SnFe2I6 (C2/m)

SnFe2I6 was modelled from PbMn2I6 (C2/m; itself a constructed crystal) by replacing Mn by Fe, then replacing Pb by Sn.

We optimised the atoms and lattice with plane-wave r2SCAN+rVV10 in our DFT code, keeping the symmetry. We then ran the hybrid HSE06 (our DFT code) on the result. For comparison we relaxed it with rVV10 (our DFT code).

Computing times, on virtual CPUs of a shared AMD EPYC server
Method | k-points | One run
r2SCAN+rVV10 (our DFT code) | 7×4×7 | 4.1 min on 8 CPUs
rVV10 (our DFT code) | 7×4×7 | 4.5 min on 4 CPUs
r2SCAN (our DFT code) | 7×4×7 | 5.5 min on 2 CPUs
B3LYP (VASP) | 4×2×4 | not given
HSE06 (our DFT code) | 7×4×7 | 7.5 min on 16 CPUs
PBEsol+DMFT (w2dynamics) | 8×4×8 | not given
One run is the wall time to compute the 9-atom cell from scratch, at fixed geometry with those k-points, plus any analysis of its bands, orbitals and charges, which differs between methods. DMFT's k-points and times are for primitive cells, which can have fewer atoms, and one run covers its bands and all the iterations of its loop.

Spin-orbit coupling is left out of the properties listed below, though the crystal holds I. The formation energy's elemental references include the I2 molecule. Bulk SnFe2I6 was computed with parallel spins. At its relaxed geometry under rVV10, the lower of two antiparallel starts ends within 15 meV per magnetic atom, so the true order is left open. A review of the runs doubts the highest phonon at Γ from rVV10 (our DFT code), as the run may have ended in a false, metastable or unconverged electronic or spin state.

Monoclinic, C2/m (No. 12), with a = 17.812 Å, b = 4.185 Å, c = 8.662 Å, β = 102.8°
Fe 4i (0.3290, 0, 0.660)
I 4i (0.1786, 0, 0.119), 4i (0.1688, 0, 0.568), 4i (0.5080, 0, 0.274)
Sn 2a (0, 0, 0)

Property | r2SCAN+rVV10 | HSE06 | rVV10
Band gap (eV) | 0.94 | 2.33 | 0.23
Formation energy (eV/atom) | −0.634 | n/a | −0.541
Spin moment per atom (μB) | 0.89 | 0.89 | 0.89
Volume per atom (Å³) | 34.99 | n/a | 35.41
Harmonic-mean electron mass (m_e) | n/a | 2.685 | n/a
Highest TO phonon at Γ (cm⁻¹) | 170 | n/a | 163

In r2SCAN+rVV10 the valence edge is mainly Fe d; the conduction edge is mainly Fe d. In VASP, rVV10 gives a band gap of 0.00 eV (while in our DFT code it gives 0.23 eV). Dynamical mean-field theory (PBEsol+DMFT in w2dynamics; U = 7.2 eV and J = 0.82 eV on Fe d; a static U of 3 eV on I p) describes the paramagnet at 600 K. Such results depend on U and J, and a gap is typically 0.6 eV off. The paramagnet is an insulator, whose states are 81% Fe d just below the gap and 1% just above. It has a gap of about 1.8 eV and unscreened d moments of up to 3.9 μB.

At 0 K, r2SCAN+rVV10 finds no imaginary vibration at the zone centre, though rVV10 finds it unstable, with imaginary vibration at the zone centre (down to 196i cm⁻¹).